Relaxed structures: I4/mmm HfH2(101) on Fm-3m Al(111)

13 cells of HfH2(101) on 18 of Al(111), with [31-3] along [10-1]; the film is strained by +0.6% and −1.0% in the plane and +0.4% along its normal. The learned potential PET-MAD placed the film on the substrate, for up to three pairs of terminations. DFT then relaxed up to 6 Å on each side of the interface, with the rest of the substrate held and the rest of the film rigid, and the same atoms of each slab alone.

The interface (108 Al, 104 H and 52 Hf atoms), relaxed in r2SCAN+rVV10:
264
Lattice="-8.4381 0 0 -2.8127 -14.6152 0 0 0 38.4" pbc="T T F"
Al -9.846 -13.812 7.646
Al -7.034 -13.812 7.646
Al -4.221 -13.812 7.646
Al -8.44 -11.376 7.646
Al -5.627 -11.376 7.646
Al -2.814 -11.376 7.646
Al -9.846 -8.941 7.646
Al -7.033 -8.941 7.646
Al -4.221 -8.941 7.646
Al -8.44 -6.505 7.646
Al -5.627 -6.505 7.646
Al -2.814 -6.505 7.646
Al -7.033 -4.069 7.646
Al -4.221 -4.069 7.646
Al -1.408 -4.069 7.646
Al -8.44 -1.633 7.646
Al -5.627 -1.633 7.646
Al -2.814 -1.633 7.646
Al -8.437 -12.995 9.964
Al -5.624 -12.995 9.964
Al -2.811 -12.995 9.964
Al -9.843 -10.56 9.964
Al -7.03 -10.56 9.964
Al -4.217 -10.56 9.964
Al -8.437 -8.124 9.964
Al -5.624 -8.124 9.964
Al -2.811 -8.124 9.964
Al -7.03 -5.688 9.964
Al -4.217 -5.688 9.964
Al -1.405 -5.688 9.964
Al -8.437 -3.252 9.964
Al -5.624 -3.252 9.964
Al -2.811 -3.252 9.964
Al -7.03 -0.816 9.964
Al -4.217 -0.816 9.964
Al -1.405 -0.816 9.964
Al -9.844 -12.179 12.26
Al -7.032 -12.179 12.26
Al -4.219 -12.179 12.26
Al -8.438 -9.744 12.26
Al -5.625 -9.744 12.26
Al -2.813 -9.744 12.26
Al -7.032 -7.308 12.26
Al -4.219 -7.308 12.26
Al -1.406 -7.308 12.26
Al -8.438 -4.872 12.26
Al -5.625 -4.872 12.26
Al -2.813 -4.872 12.26
Al -7.032 -2.436 12.26
Al -4.219 -2.436 12.26
Al -1.406 -2.436 12.26
Al -5.625 0 12.26
Al -2.813 0 12.26
Al 0 0 12.26
Al -9.844 -13.803 14.557
Al -7.032 -13.803 14.557
Al -4.219 -13.803 14.557
Al -8.438 -11.367 14.557
Al -5.625 -11.367 14.557
Al -2.813 -11.367 14.557
Al -9.844 -8.931 14.557
Al -7.032 -8.931 14.557
Al -4.219 -8.931 14.557
Al -8.438 -6.496 14.557
Al -5.625 -6.496 14.557
Al -2.813 -6.496 14.557
Al -7.032 -4.06 14.557
Al -4.219 -4.06 14.557
Al -1.406 -4.06 14.557
Al -8.438 -1.624 14.557
Al -5.625 -1.624 14.557
Al -2.813 -1.624 14.557
Al -2.83 -13.011 16.809
Al -9.836 -10.558 16.816
Al -4.239 -10.551 16.823
Al -5.639 -8.127 16.844
Al -7.061 -5.717 16.839
Al -4.203 -5.696 16.837
Al -5.643 -3.238 16.803
Al -8.405 -13.002 16.895
Al -5.635 -13.018 16.908
Al -7.01 -10.574 16.872
Al -8.455 -8.152 16.899
Al -2.826 -8.093 16.898
Al -8.434 -3.259 16.859
Al -2.793 -3.267 16.872
Al -7.051 -0.794 16.866
Al -4.232 -0.819 16.916
Al -1.428 -0.838 16.856
Al -1.384 -5.691 16.973
Al -5.617 -4.875 18.926
Al -4.164 -12.226 19.037
Al -9.844 -12.148 18.993
Al -2.895 -9.754 19.03
Al -7.09 -2.467 19.109
Al -4.36 -2.46 19.08
Al -2.819 -14.58 19.164
Al -8.536 -9.784 19.159
Al -5.615 -9.792 19.226
Al -7.022 -7.422 19.192
Al -4.246 -7.191 19.225
Al -1.396 -2.413 19.236
Al -8.525 -14.555 19.286
Al -6.951 -12.192 19.307
Al -1.507 -7.343 19.307
Al -8.308 -5.019 19.266
Al -2.75 -4.745 19.25
Al -2.872 -0.083 19.258
H -5.234 -13.489 21.245
H -5.866 -10.089 21.207
H -8.816 -9.049 21.22
H -6.552 -6.766 21.212
H -7.173 -3.323 21.204
H -1.724 -2.279 21.214
H -7.867 -0.071 21.207
H -8.272 -12.423 21.264
H -2.842 -11.25 21.255
H -3.485 -7.947 21.255
H -1.136 -5.64 21.281
H -4.155 -4.57 21.273
H -4.719 -1.185 21.256
Hf -10.145 -12.84 21.713
Hf -4.708 -11.618 21.75
Hf -5.34 -8.257 21.747
Hf -6.041 -4.894 21.729
Hf -7.061 -13.915 21.758
Hf -7.682 -10.59 21.768
Hf -2.201 -9.417 21.76
Hf -8.375 -7.137 21.761
Hf -2.975 -6.102 21.754
Hf -9.011 -3.793 21.759
Hf -3.541 -2.727 21.765
Hf -6.557 -1.513 21.75
Hf -1.264 -0.411 21.757
H -8.927 -14.295 22.523
H -3.549 -13.176 22.494
H -6.538 -12.089 22.535
H -9.552 -10.984 22.493
H -4.138 -9.78 22.482
H -7.19 -8.686 22.495
H -1.773 -7.57 22.54
H -4.844 -6.42 22.504
H -7.863 -5.31 22.525
H -2.42 -4.248 22.524
H -5.439 -3.067 22.487
H -8.473 -1.924 22.481
H -3.085 -0.837 22.52
H -10.214 -12.826 23.831
H -4.801 -11.709 23.845
H -2.425 -9.456 23.844
H -5.453 -8.331 23.838
H -3.076 -6.084 23.85
H -6.1 -4.959 23.842
H -9.134 -3.838 23.848
H -6.751 -1.585 23.839
H -1.343 -0.459 23.844
H -7.186 -13.951 23.853
H -7.833 -10.585 23.851
H -8.483 -7.203 23.852
H -3.724 -2.714 23.851
Hf -9.037 -14.35 24.532
Hf -3.623 -13.223 24.529
Hf -6.648 -12.1 24.541
Hf -9.681 -10.983 24.529
Hf -4.274 -9.852 24.524
Hf -7.303 -8.729 24.527
Hf -1.89 -7.606 24.542
Hf -4.928 -6.483 24.532
Hf -7.947 -5.35 24.538
Hf -2.543 -4.236 24.539
Hf -5.57 -3.107 24.53
Hf -8.601 -1.983 24.524
Hf -3.189 -0.86 24.536
H -5.506 -13.629 25.215
H -8.537 -12.505 25.213
H -3.13 -11.379 25.217
H -6.158 -10.253 25.215
H -9.186 -9.136 25.219
H -3.781 -8.008 25.215
H -6.81 -6.883 25.213
H -1.396 -5.759 25.214
H -4.43 -4.636 25.217
H -7.457 -3.507 25.217
H -2.046 -2.387 25.215
H -5.079 -1.261 25.217
H -8.109 -0.138 25.213
H -9.271 -14.416 26.575
H -3.862 -13.292 26.575
H -6.891 -12.168 26.575
H -9.921 -11.043 26.575
H -4.512 -9.919 26.575
H -7.54 -8.795 26.575
H -2.131 -7.671 26.575
H -5.161 -6.547 26.575
H -8.19 -5.422 26.575
H -2.781 -4.298 26.575
H -5.81 -3.174 26.575
H -0.401 -2.05 26.575
H -3.43 -0.925 26.575
Hf -5.734 -13.69 27.248
Hf -8.764 -12.566 27.248
Hf -3.354 -11.441 27.248
Hf -6.384 -10.317 27.248
Hf -9.413 -9.193 27.248
Hf -4.004 -8.069 27.248
Hf -7.033 -6.944 27.248
Hf -1.624 -5.82 27.248
Hf -4.653 -4.696 27.248
Hf -7.682 -3.572 27.248
Hf -2.273 -2.447 27.248
Hf -5.302 -1.323 27.248
Hf -8.331 -0.199 27.248
H -7.613 -14.088 27.989
H -10.642 -12.963 27.989
H -5.233 -11.839 27.989
H -8.262 -10.715 27.989
H -2.853 -9.591 27.989
H -5.883 -8.466 27.989
H -8.912 -7.342 27.989
H -3.502 -6.218 27.989
H -6.532 -5.094 27.989
H -1.123 -3.969 27.989
H -4.152 -2.845 27.989
H -7.181 -1.721 27.989
H -1.772 -0.597 27.989
H -5.98 -13.74 29.317
H -9.009 -12.616 29.317
H -3.6 -11.492 29.317
H -6.629 -10.368 29.317
H -9.658 -9.243 29.317
H -4.249 -8.119 29.317
H -7.278 -6.995 29.317
H -1.869 -5.871 29.317
H -4.898 -4.746 29.317
H -7.927 -3.622 29.317
H -2.518 -2.498 29.317
H -5.547 -1.374 29.317
H -0.138 -0.249 29.317
Hf -7.873 -14.145 30.008
Hf -10.902 -13.02 30.008
Hf -5.493 -11.896 30.008
Hf -8.522 -10.772 30.008
Hf -3.113 -9.648 30.008
Hf -6.142 -8.524 30.008
Hf -9.171 -7.399 30.008
Hf -3.762 -6.275 30.008
Hf -6.791 -5.151 30.008
Hf -1.382 -4.027 30.008
Hf -4.411 -2.902 30.008
Hf -7.44 -1.778 30.008
Hf -2.031 -0.654 30.008
H -9.715 -14.536 30.82
H -4.306 -13.412 30.82
H -7.335 -12.288 30.82
H -10.364 -11.164 30.82
H -4.955 -10.039 30.82
H -7.984 -8.915 30.82
H -2.575 -7.791 30.82
H -5.604 -6.667 30.82
H -8.633 -5.542 30.82
H -3.224 -4.418 30.82
H -6.253 -3.294 30.82
H -0.844 -2.17 30.82
H -3.873 -1.045 30.82

The strained slab of I4/mmm HfH2(101) alone (104 H and 52 Hf atoms), relaxed in r2SCAN+rVV10:
156
Lattice="-8.4381 0 0 -2.8127 -14.6152 0 0 0 23.04" pbc="T T F"
H -10.376 -14.57 6.615
H -4.967 -13.446 6.615
H -7.996 -12.321 6.615
H -2.587 -11.197 6.615
H -5.616 -10.073 6.615
H -8.645 -8.949 6.615
H -3.236 -7.824 6.615
H -6.265 -6.7 6.615
H -9.294 -5.576 6.615
H -3.885 -4.452 6.615
H -6.914 -3.327 6.615
H -1.506 -2.203 6.615
H -4.535 -1.079 6.615
Hf -6.794 -13.837 7.475
Hf -9.823 -12.712 7.475
Hf -4.414 -11.588 7.475
Hf -7.443 -10.464 7.475
Hf -2.034 -9.34 7.475
Hf -5.063 -8.216 7.475
Hf -8.092 -7.091 7.475
Hf -2.683 -5.967 7.476
Hf -5.712 -4.843 7.476
Hf -8.741 -3.718 7.476
Hf -3.332 -2.594 7.475
Hf -6.361 -1.47 7.475
Hf -0.952 -0.346 7.475
H -8.686 -14.242 8.104
H -3.277 -13.118 8.104
H -6.306 -11.994 8.104
H -9.335 -10.869 8.104
H -3.926 -9.745 8.104
H -6.955 -8.621 8.104
H -1.546 -7.497 8.104
H -4.575 -6.372 8.104
H -7.604 -5.248 8.104
H -2.195 -4.124 8.104
H -5.224 -2.999 8.104
H -8.254 -1.875 8.104
H -2.844 -0.751 8.104
H -7.058 -13.907 9.443
H -10.087 -12.783 9.443
H -4.678 -11.658 9.443
H -7.707 -10.534 9.443
H -2.298 -9.41 9.443
H -5.327 -8.286 9.443
H -8.357 -7.162 9.443
H -2.948 -6.037 9.443
H -5.977 -4.913 9.443
H -9.006 -3.789 9.443
H -3.597 -2.664 9.443
H -6.626 -1.54 9.443
H -1.217 -0.416 9.443
Hf -8.96 -14.315 10.172
Hf -3.551 -13.191 10.172
Hf -6.58 -12.066 10.172
Hf -9.609 -10.942 10.172
Hf -4.2 -9.818 10.172
Hf -7.229 -8.694 10.172
Hf -1.82 -7.569 10.172
Hf -4.849 -6.445 10.172
Hf -7.878 -5.321 10.172
Hf -2.469 -4.197 10.172
Hf -5.498 -3.072 10.172
Hf -8.527 -1.948 10.172
Hf -3.118 -0.824 10.172
H -5.433 -13.595 10.848
H -8.462 -12.471 10.848
H -3.053 -11.347 10.848
H -6.082 -10.223 10.848
H -9.111 -9.098 10.848
H -3.702 -7.974 10.848
H -6.731 -6.85 10.848
H -1.322 -5.726 10.848
H -4.351 -4.601 10.848
H -7.38 -3.477 10.848
H -1.971 -2.353 10.848
H -5 -1.229 10.848
H -8.029 -0.104 10.848
H -9.236 -14.397 12.192
H -3.827 -13.273 12.192
H -6.856 -12.148 12.192
H -9.885 -11.024 12.192
H -4.476 -9.9 12.192
H -7.505 -8.776 12.192
H -2.096 -7.651 12.192
H -5.125 -6.527 12.192
H -8.155 -5.403 12.192
H -2.745 -4.279 12.192
H -5.775 -3.154 12.192
H -8.804 -2.03 12.192
H -3.395 -0.906 12.192
Hf -5.699 -13.67 12.866
Hf -8.728 -12.546 12.866
Hf -3.319 -11.422 12.866
Hf -6.348 -10.298 12.866
Hf -9.377 -9.174 12.866
Hf -3.969 -8.049 12.866
Hf -6.997 -6.925 12.866
Hf -1.589 -5.801 12.866
Hf -4.618 -4.676 12.866
Hf -7.647 -3.552 12.866
Hf -2.238 -2.428 12.866
Hf -5.267 -1.304 12.866
Hf -8.296 -0.179 12.866
H -7.578 -14.068 13.607
H -10.607 -12.944 13.607
H -5.198 -11.82 13.607
H -8.227 -10.696 13.607
H -2.818 -9.571 13.607
H -5.847 -8.447 13.607
H -8.876 -7.323 13.607
H -3.467 -6.199 13.607
H -6.497 -5.074 13.607
H -1.087 -3.95 13.607
H -4.117 -2.826 13.607
H -7.146 -1.702 13.607
H -1.736 -0.577 13.607
H -5.944 -13.721 14.934
H -8.974 -12.597 14.934
H -3.565 -11.473 14.934
H -6.594 -10.348 14.934
H -9.623 -9.224 14.934
H -4.214 -8.1 14.934
H -7.243 -6.976 14.934
H -1.834 -5.851 14.934
H -4.863 -4.727 14.934
H -7.892 -3.603 14.934
H -2.483 -2.478 14.934
H -5.512 -1.354 14.934
H -0.103 -0.23 14.934
Hf -7.838 -14.125 15.625
Hf -10.867 -13.001 15.625
Hf -5.458 -11.877 15.625
Hf -8.487 -10.753 15.625
Hf -3.078 -9.628 15.625
Hf -6.107 -8.504 15.625
Hf -9.136 -7.38 15.625
Hf -3.727 -6.256 15.625
Hf -6.756 -5.131 15.625
Hf -1.347 -4.007 15.625
Hf -4.376 -2.883 15.625
Hf -7.405 -1.759 15.625
Hf -1.996 -0.634 15.625
H -9.68 -14.517 16.438
H -4.271 -13.393 16.438
H -7.3 -12.268 16.438
H -10.329 -11.144 16.438
H -4.92 -10.02 16.438
H -7.949 -8.896 16.438
H -2.54 -7.771 16.438
H -5.569 -6.647 16.438
H -8.598 -5.523 16.438
H -3.189 -4.399 16.438
H -6.218 -3.274 16.438
H -0.809 -2.15 16.438
H -3.838 -1.026 16.438
